Relaxed structures: Pm-3m FeCo(110) on Pnma NiSi(001)

3 cells of FeCo(110) on 2 of NiSi(001), with [1-11] along [100]; the film is strained by +4.3% and −3.9% in the plane and −0.2% along its normal. The learned potential PET-MAD placed the film on the substrate, for up to three pairs of terminations. DFT then relaxed up to 6 Å on each side of the interface, with the rest of the substrate held and the rest of the film rigid, and the same atoms of each slab alone.

The strained slab of Pm-3m FeCo(110) alone (18 Co and 18 Fe atoms), relaxed in r2SCAN+rVV10:
36
Lattice="0 5.109 0 -6.657 0 0 0 0 23.04" pbc="T T F"
Fe -1.338 0.117 6.518
Fe -3.557 1.82 6.518
Fe -5.776 3.523 6.518
Co -5.776 0.969 6.608
Co -1.338 2.672 6.608
Co -3.557 4.375 6.608
Fe -4.665 0.118 8.507
Co -2.446 0.97 8.526
Fe -0.227 1.821 8.507
Co -4.665 2.673 8.526
Fe -2.446 3.524 8.507
Co -0.227 4.376 8.526
Fe -1.339 0.116 10.518
Co -5.777 0.968 10.526
Fe -3.558 1.819 10.518
Co -1.339 2.671 10.526
Fe -5.777 3.522 10.518
Co -3.558 4.374 10.526
Fe -4.667 0.117 12.518
Co -2.448 0.968 12.518
Fe -0.229 1.82 12.518
Co -4.667 2.671 12.518
Fe -2.448 3.523 12.518
Co -0.229 4.374 12.518
Fe -1.338 0.117 14.513
Co -5.776 0.968 14.513
Fe -3.557 1.82 14.513
Co -1.338 2.671 14.513
Fe -5.776 3.523 14.513
Co -3.557 4.374 14.513
Fe -4.667 0.117 16.508
Co -2.448 0.968 16.508
Fe -0.229 1.82 16.508
Co -4.667 2.671 16.508
Fe -2.448 3.523 16.508
Co -0.229 4.374 16.508
